Relaxed structures from a DFT study of the As vacancy at the Ga core of the 30° Shockley partial in GaAs (F-43m)

They can include metastable forms and reference structures, such as a clean host or a free molecule. Learned potentials proposed many of the starting structures, and made any amorphous part.

The defect in the dipole's cell (As287Ga288, net moment 1 μB), relaxed in r2SCAN:
575
Lattice="21.4436 -19.6645 0.9696 20.3312 19.6645 -0.8532 0 0 16.0337" pbc="T T T"
As 12.493 9.412 -0.364
Ga 14.82 10.249 -0.256
Ga 28.729 10.217 -0.281
As 14.83 12.721 -0.255
As 17.201 6.137 -0.185
Ga 26.467 6.933 -0.19
As 19.489 9.399 -0.17
As 26.431 9.385 -0.203
Ga 21.807 10.208 -0.159
Ga 17.164 13.521 -0.165
Ga 24.114 13.475 -0.155
As 21.927 2.851 -0.06
Ga 17.27 3.685 -0.113
Ga 24.233 3.666 -0.081
As 24.161 6.119 -0.142
Ga 19.522 6.945 -0.149
As 21.802 12.664 -0.133
As 24.132 15.93 -0.087
As 17.213 15.982 -0.106
Ga 19.548 16.794 -0.052
As 12.975 -0.455 0.143
Ga 15.224 0.416 0.058
Ga 22.05 0.399 0.059
Ga 26.868 -2.861 0.25
Ga 12.99 -2.916 0.288
As 29.291 -6.944 0.406
As 31.636 -3.599 0.405
Ga 10.731 -6.304 0.47
Ga 31.616 -6.072 0.499
As 10.759 -3.894 0.475
As 8.395 -7.012 0.596
Ga 6.097 -2.906 0.715
Ga 33.981 -2.776 0.826
As 6.132 -0.43 0.853
As 41.113 -0.402 1.041
Ga 3.891 0.44 0.953
Ga 38.779 0.425 1.046
As 34.111 -0.336 1.229
As 4.217 2.882 1.196
Ga 6.579 3.685 1.263
As 6.636 6.142 1.367
Ga 34.474 3.771 1.514
As 34.521 6.209 1.546
Ga 8.981 6.928 1.556
Ga 11.327 10.253 1.616
As 11.431 2.81 1.683
As 32.188 2.987 1.711
As 13.692 6.133 1.72
Ga 29.919 6.984 1.684
As 29.898 9.427 1.7
As 9.58 -0.621 1.763
Ga 13.749 3.677 1.799
As 27.634 6.124 1.804
Ga 16.019 6.958 1.798
As 15.995 9.418 1.763
As 22.965 9.388 1.843
Ga 18.322 10.228 1.824
Ga 25.276 10.198 1.809
As 18.326 12.687 1.842
As 25.263 12.65 1.832
As 18.445 2.86 1.917
As 25.4 2.85 1.929
Ga 20.76 3.671 1.932
Ga 27.701 3.664 1.869
As 20.688 6.124 1.866
Ga 23.003 6.933 1.862
Ga 20.649 13.496 1.874
As 20.692 15.954 1.943
Ga 23.011 16.777 1.94
As 30.031 -0.421 2.019
Ga 25.555 0.398 2.031
As 16.293 -0.412 2.118
As 23.247 -0.419 2.063
Ga 11.768 0.396 2.076
Ga 18.596 0.411 2.079
As 18.706 -16.787 2.19
Ga 21.024 -15.961 2.16
As 21.099 -13.504 2.245
As 21.051 -3.681 2.196
Ga 16.416 -2.864 2.219
Ga 23.365 -2.87 2.202
Ga 16.493 -12.658 2.312
Ga 23.42 -12.686 2.257
As 16.503 -10.21 2.335
As 23.447 -10.23 2.288
Ga 18.812 -9.399 2.29
Ga 25.772 -9.418 2.333
As 25.766 -6.962 2.31
As 18.793 -6.947 2.274
Ga 21.105 -6.134 2.259
As 14.121 -3.7 2.307
As 28.054 -3.687 2.296
Ga 30.375 -2.833 2.335
Ga 14.159 -6.154 2.352
Ga 28.091 -6.141 2.382
Ga 9.555 -3.01 2.406
Ga 32.161 0.635 2.397
As 30.448 -10.262 2.484
Ga 11.878 -9.437 2.471
As 11.864 -6.994 2.496
As 32.79 -6.938 2.533
Ga 7.236 -6.208 2.616
Ga 35.128 -6.137 2.729
As 7.249 -3.761 2.666
Ga 7.485 0.412 2.741
As 35.178 -3.68 2.8
Ga 37.53 -2.88 2.899
As 2.791 -0.421 2.947
Ga 0.493 0.423 2.982
As 37.763 -0.426 3.099
Ga 35.489 0.389 3.173
As 7.795 2.824 3.256
As 35.611 2.869 3.457
Ga 10.17 3.585 3.607
As 10.164 6.07 3.593
Ga 33.378 7.001 3.57
As 12.494 9.404 3.646
Ga 31.09 3.843 3.724
As 31.056 6.258 3.7
Ga 12.494 6.93 3.699
Ga 28.745 10.21 3.73
As 14.935 2.856 3.848
As 17.193 6.133 3.822
Ga 26.48 6.937 3.816
As 19.488 9.401 3.832
As 26.439 9.391 3.804
Ga 14.826 10.222 3.761
Ga 21.808 10.213 3.847
As 14.844 12.684 3.775
Ga 24.125 13.487 3.85
As 21.936 2.853 3.948
As 28.851 2.855 3.874
Ga 17.262 3.677 3.898
Ga 24.242 3.664 3.93
As 24.172 6.119 3.867
Ga 19.517 6.944 3.858
As 21.809 12.672 3.869
Ga 17.174 13.492 3.857
As 17.227 15.949 3.934
As 24.17 15.947 3.915
Ga 28.922 0.377 4.045
Ga 19.555 16.775 3.969
As 19.793 -0.412 4.076
As 26.641 -0.428 4.095
Ga 15.069 0.412 4.091
Ga 22.096 0.403 4.065
As 22.17 -16.784 4.156
Ga 17.569 -15.955 4.217
Ga 24.503 -15.956 4.173
As 17.585 -3.684 4.22
As 24.538 -3.693 4.23
Ga 19.888 -2.864 4.191
As 12.74 -0.434 4.199
As 17.638 -13.497 4.294
As 24.58 -13.5 4.263
Ga 19.948 -12.679 4.258
Ga 26.913 -12.688 4.329
As 19.966 -10.223 4.29
Ga 22.282 -9.409 4.289
As 15.331 -6.957 4.342
As 22.267 -6.955 4.273
Ga 17.635 -6.136 4.281
Ga 24.588 -6.146 4.299
Ga 12.943 -2.883 4.3
Ga 26.858 -2.873 4.268
As 13.051 -10.23 4.445
As 26.949 -10.227 4.351
Ga 15.351 -9.405 4.353
As 29.298 -6.939 4.411
As 31.657 -3.59 4.408
Ga 29.284 -9.411 4.46
Ga 10.672 -6.142 4.489
Ga 31.629 -6.072 4.501
As 10.638 -3.661 4.499
As 8.387 -7.002 4.607
Ga 6.161 -2.906 4.715
Ga 34.038 -2.85 4.817
As 6.394 -0.44 4.808
Ga 4.062 0.415 4.918
Ga 32.253 0.65 4.876
As 41.144 -0.424 5.1
As 34.387 -0.433 5.212
Ga 38.864 0.424 5.151
As 4.24 2.871 5.191
Ga 6.591 3.673 5.255
As 6.644 6.134 5.363
Ga 34.513 3.76 5.485
As 34.539 6.199 5.548
Ga 8.985 6.926 5.557
Ga 11.327 10.252 5.623
As 11.388 2.785 5.713
As 32.24 2.967 5.672
As 13.68 6.113 5.733
Ga 29.92 6.982 5.742
As 29.898 9.425 5.73
Ga 13.728 3.65 5.817
As 27.63 6.129 5.822
Ga 16.012 6.938 5.811
As 15.997 9.397 5.779
As 22.962 9.387 5.849
Ga 18.324 10.209 5.835
Ga 25.273 10.193 5.817
As 25.255 12.645 5.844
As 25.398 2.849 5.949
As 18.45 2.862 5.922
Ga 20.764 3.672 5.939
Ga 27.694 3.673 5.865
As 20.689 6.126 5.872
Ga 23.003 6.933 5.867
As 18.338 12.666 5.858
Ga 20.658 13.486 5.884
Ga 23.025 16.778 5.94
As 30.27 -0.353 6.009
As 20.708 15.943 5.954
As 16.318 -0.417 6.066
As 23.233 -0.42 6.107
Ga 18.614 0.412 6.053
Ga 25.535 0.397 6.104
As 18.712 -16.781 6.204
Ga 21.027 -15.952 6.174
As 21.049 -3.682 6.211
Ga 16.417 -2.869 6.213
Ga 23.362 -2.872 6.215
As 21.101 -13.497 6.254
Ga 16.506 -12.66 6.315
Ga 23.421 -12.676 6.267
As 16.507 -10.212 6.348
As 23.451 -10.22 6.296
Ga 18.815 -9.399 6.301
Ga 25.778 -9.407 6.343
As 18.791 -6.947 6.289
As 25.778 -6.949 6.317
Ga 14.163 -6.158 6.347
Ga 21.104 -6.135 6.272
As 14.123 -3.705 6.286
As 28.084 -3.664 6.301
Ga 30.413 -2.791 6.337
Ga 11.627 0.384 6.271
Ga 11.878 -9.442 6.449
As 11.866 -7.001 6.44
Ga 28.107 -6.124 6.387
As 30.45 -10.263 6.49
As 32.787 -6.937 6.544
Ga 7.228 -6.22 6.634
Ga 9.52 -3.008 6.622
Ga 35.131 -6.161 6.749
As 7.221 -3.777 6.71
As 35.184 -3.705 6.828
Ga 37.527 -2.886 6.921
As 2.859 -0.419 6.904
Ga 7.338 0.431 6.94
Ga 0.571 0.424 6.968
As 9.511 -0.613 7.249
As 37.724 -0.423 7.157
Ga 35.448 0.463 7.228
As 7.754 2.85 7.283
As 35.607 2.912 7.482
Ga 10.147 3.601 7.629
As 10.154 6.079 7.604
Ga 33.379 6.99 7.575
Ga 31.124 3.676 7.742
As 31.093 6.142 7.713
Ga 12.489 6.931 7.707
As 12.493 9.403 7.653
Ga 28.729 10.213 7.742
As 17.199 6.137 7.834
Ga 26.468 6.93 7.831
As 19.488 9.398 7.848
As 26.43 9.383 7.814
Ga 14.828 10.215 7.774
As 14.849 12.676 7.792
As 14.955 2.854 7.855
As 28.841 2.873 7.886
Ga 17.269 3.686 7.904
Ga 24.237 3.665 7.944
As 24.161 6.118 7.878
Ga 19.521 6.944 7.868
Ga 21.806 10.207 7.857
As 21.801 12.663 7.885
Ga 17.181 13.482 7.864
Ga 24.112 13.475 7.862
As 17.243 15.939 7.941
As 24.13 15.931 7.933
Ga 29.11 0.437 8.031
As 21.93 2.851 7.961
Ga 19.575 16.77 7.981
As 19.75 -0.411 8.096
As 26.784 -0.41 8.096
Ga 15.221 0.416 8.073
Ga 22.061 0.399 8.091
As 22.188 -16.783 8.159
Ga 17.584 -15.952 8.235
Ga 24.518 -15.957 8.174
As 17.569 -3.681 8.231
As 24.552 -3.681 8.234
Ga 19.876 -2.863 8.202
As 12.972 -0.455 8.159
As 17.644 -13.496 8.306
As 24.586 -13.501 8.264
Ga 19.954 -12.677 8.27
Ga 26.921 -12.697 8.332
As 19.972 -10.222 8.299
Ga 22.288 -9.405 8.298
As 22.276 -6.95 8.28
Ga 17.623 -6.135 8.291
Ga 24.597 -6.137 8.305
Ga 12.988 -2.916 8.304
Ga 26.874 -2.862 8.269
As 26.951 -10.233 8.357
Ga 15.34 -9.409 8.361
As 15.316 -6.956 8.353
As 29.295 -6.94 8.419
As 31.645 -3.585 8.426
As 13.032 -10.222 8.452
Ga 29.284 -9.414 8.467
Ga 10.728 -6.302 8.487
Ga 31.623 -6.068 8.511
As 10.756 -3.893 8.491
As 8.393 -7.015 8.614
Ga 6.095 -2.905 8.732
Ga 34.031 -2.864 8.833
As 6.13 -0.43 8.873
Ga 3.889 0.441 8.977
As 41.225 -0.43 9.101
Ga 38.943 0.412 9.134
As 34.162 -0.394 9.161
As 4.214 2.882 9.214
Ga 6.578 3.683 9.28
As 6.634 6.14 9.384
Ga 34.491 3.749 9.539
As 34.538 6.19 9.56
Ga 8.98 6.926 9.572
Ga 11.326 10.248 9.629
As 11.429 2.809 9.699
As 13.691 6.132 9.738
Ga 29.927 6.971 9.716
As 29.9 9.417 9.722
As 9.578 -0.619 9.776
As 32.235 2.908 9.775
Ga 13.747 3.676 9.816
As 27.635 6.126 9.828
Ga 16.019 6.952 9.823
As 15.997 9.41 9.797
Ga 18.324 10.218 9.85
Ga 25.274 10.199 9.825
As 25.262 12.651 9.849
As 18.443 2.86 9.934
Ga 20.757 3.672 9.949
Ga 27.703 3.669 9.907
As 20.685 6.125 9.883
Ga 23 6.935 9.879
As 22.963 9.389 9.86
As 18.332 12.675 9.879
Ga 20.654 13.487 9.901
As 25.406 2.848 9.955
As 20.7 15.943 9.982
Ga 23.017 16.773 9.967
As 16.288 -0.412 10.134
As 23.274 -0.415 10.095
As 30.21 -0.388 10.122
Ga 11.765 0.396 10.091
Ga 18.589 0.411 10.095
Ga 25.595 0.397 10.085
As 18.733 -16.792 10.213
Ga 21.046 -15.957 10.184
As 21.056 -3.679 10.213
Ga 16.414 -2.865 10.235
Ga 23.372 -2.867 10.22
As 21.106 -13.502 10.263
Ga 16.507 -12.666 10.326
Ga 23.427 -12.684 10.275
As 23.45 -10.227 10.305
Ga 18.815 -9.4 10.306
Ga 25.775 -9.414 10.349
As 25.77 -6.957 10.325
As 18.795 -6.948 10.291
Ga 21.108 -6.133 10.276
As 14.12 -3.701 10.323
As 28.059 -3.679 10.307
As 16.507 -10.216 10.351
Ga 14.158 -6.154 10.368
Ga 28.095 -6.136 10.395
Ga 9.554 -3.008 10.422
Ga 30.381 -2.832 10.373
As 30.446 -10.264 10.501
Ga 11.876 -9.436 10.484
As 11.862 -6.994 10.511
As 32.785 -6.943 10.548
Ga 7.234 -6.205 10.631
As 7.249 -3.759 10.682
Ga 32.402 0.582 10.663
Ga 35.122 -6.148 10.754
Ga 7.486 0.413 10.759
Ga 35.665 0.502 10.84
As 35.15 -3.685 10.856
Ga 37.51 -2.933 10.919
As 2.813 -0.425 10.988
Ga 0.525 0.421 11.051
As 37.813 -0.474 11.154
As 7.795 2.826 11.273
As 35.617 2.868 11.516
Ga 10.171 3.586 11.624
As 10.164 6.071 11.611
Ga 33.377 7.001 11.574
As 31.071 6.222 11.724
Ga 12.494 6.932 11.716
As 12.492 9.407 11.664
Ga 28.742 10.217 11.741
Ga 31.12 3.796 11.761
As 17.193 6.13 11.844
Ga 26.474 6.943 11.833
As 26.436 9.395 11.82
Ga 14.82 10.234 11.788
As 14.832 12.703 11.807
As 14.933 2.856 11.865
As 28.867 2.857 11.904
Ga 17.26 3.675 11.916
Ga 24.237 3.668 11.947
As 24.168 6.122 11.882
Ga 19.517 6.942 11.879
As 19.49 9.398 11.857
Ga 21.809 10.21 11.867
As 21.813 12.668 11.893
Ga 17.166 13.501 11.883
Ga 24.128 13.485 11.87
As 24.176 15.945 11.939
As 21.932 2.854 11.963
As 17.207 15.959 11.974
Ga 19.54 16.776 11.995
As 19.786 -0.413 12.089
As 26.744 -0.411 12.135
Ga 15.064 0.412 12.107
Ga 22.086 0.403 12.076
Ga 29.067 0.389 12.133
As 22.178 -16.783 12.186
Ga 17.598 -15.969 12.246
Ga 24.509 -15.956 12.197
As 17.584 -3.685 12.236
As 24.55 -3.684 12.246
Ga 19.888 -2.865 12.207
As 12.737 -0.433 12.214
As 17.641 -13.507 12.313
As 24.579 -13.502 12.283
Ga 19.952 -12.682 12.277
Ga 26.911 -12.692 12.348
As 19.967 -10.224 12.307
Ga 22.285 -9.407 12.306
As 22.273 -6.951 12.289
Ga 17.635 -6.137 12.296
Ga 24.595 -6.139 12.315
Ga 12.942 -2.882 12.316
Ga 26.873 -2.863 12.287
As 26.942 -10.234 12.368
Ga 15.351 -9.406 12.366
As 15.331 -6.958 12.356
As 29.279 -6.955 12.426
As 31.598 -3.634 12.419
As 13.05 -10.231 12.453
Ga 29.274 -9.422 12.477
Ga 10.671 -6.14 12.503
Ga 31.606 -6.102 12.517
As 10.637 -3.659 12.514
As 8.386 -6.998 12.62
Ga 6.165 -2.905 12.735
Ga 33.894 -2.654 12.762
As 6.406 -0.44 12.831
Ga 4.077 0.414 12.95
As 41.103 -0.421 13.137
Ga 32.923 0.409 13.232
Ga 38.808 0.429 13.249
As 4.245 2.87 13.214
Ga 6.595 3.675 13.275
As 6.646 6.136 13.381
Ga 34.466 3.808 13.584
As 34.539 6.232 13.555
Ga 8.987 6.929 13.575
Ga 11.327 10.259 13.64
As 11.389 2.786 13.731
As 32.255 2.865 13.69
Ga 29.915 6.993 13.741
As 29.896 9.433 13.736
Ga 13.728 3.652 13.834
As 13.68 6.116 13.751
As 27.627 6.134 13.833
Ga 16.011 6.944 13.83
As 15.995 9.405 13.799
Ga 25.273 10.194 13.834
As 18.448 2.86 13.938
Ga 27.689 3.679 13.882
As 20.688 6.125 13.889
Ga 23.002 6.933 13.884
As 22.963 9.386 13.868
Ga 18.323 10.216 13.855
As 25.258 12.645 13.863
As 18.334 12.674 13.879
Ga 20.656 13.49 13.902
As 25.393 2.85 13.958
Ga 20.761 3.672 13.954
As 20.703 15.947 13.974
Ga 23.022 16.778 13.957
As 16.313 -0.417 14.081
As 23.225 -0.421 14.106
As 30.485 -0.338 14.067
Ga 18.608 0.411 14.065
Ga 25.524 0.396 14.091
As 18.714 -16.777 14.244
Ga 21.031 -15.95 14.202
As 21.05 -3.682 14.226
Ga 16.416 -2.869 14.228
Ga 23.364 -2.871 14.229
As 21.1 -13.496 14.277
Ga 16.513 -12.652 14.333
Ga 23.42 -12.675 14.286
As 23.45 -10.219 14.314
Ga 18.816 -9.396 14.317
As 18.793 -6.945 14.304
As 25.778 -6.947 14.335
Ga 21.105 -6.134 14.287
As 14.123 -3.705 14.301
As 28.083 -3.661 14.321
Ga 11.63 0.386 14.289
As 16.508 -10.205 14.362
Ga 25.777 -9.407 14.361
Ga 14.163 -6.158 14.362
Ga 28.108 -6.123 14.406
Ga 30.405 -2.778 14.362
As 30.45 -10.261 14.506
Ga 11.877 -9.44 14.459
As 11.866 -6.999 14.453
As 32.778 -6.93 14.559
Ga 7.229 -6.218 14.65
Ga 9.523 -3.008 14.64
Ga 35.092 -6.061 14.74
As 7.225 -3.776 14.727
As 35.104 -3.57 14.797
Ga 37.458 -2.808 14.925
As 2.847 -0.418 14.921
Ga 0.552 0.418 14.992
Ga 7.348 0.433 14.96
As 37.401 -0.34 15.103
Ga 34.919 0.533 15.053
As 9.516 -0.614 15.27
As 7.758 2.852 15.302
As 35.58 2.913 15.524
Ga 10.15 3.604 15.647
As 10.156 6.083 15.622
Ga 33.371 7.006 15.591
Ga 31.117 3.706 15.705
As 31.081 6.165 15.705
Ga 12.491 6.938 15.724
As 14.956 2.854 15.872
As 28.841 2.864 15.881
Ga 29.075 0.412 15.956
As 19.743 -0.412 16.106
As 26.748 -0.412 16.071
As 22.188 -16.787 16.182
Ga 24.517 -15.957 16.193
As 17.568 -3.68 16.247
Ga 19.875 -2.864 16.216
Ga 17.554 -15.943 16.258
As 17.632 -13.488 16.326
As 24.585 -13.502 16.282
Ga 19.945 -12.675 16.289
Ga 26.92 -12.698 16.349
As 19.969 -10.22 16.317
Ga 22.285 -9.406 16.316
As 22.274 -6.951 16.298
Ga 17.623 -6.134 16.307
Ga 24.595 -6.139 16.323
As 24.548 -3.684 16.252
As 26.949 -10.234 16.374
Ga 15.34 -9.404 16.377
As 15.316 -6.953 16.368
As 13.03 -10.21 16.466
Ga 29.282 -9.415 16.484
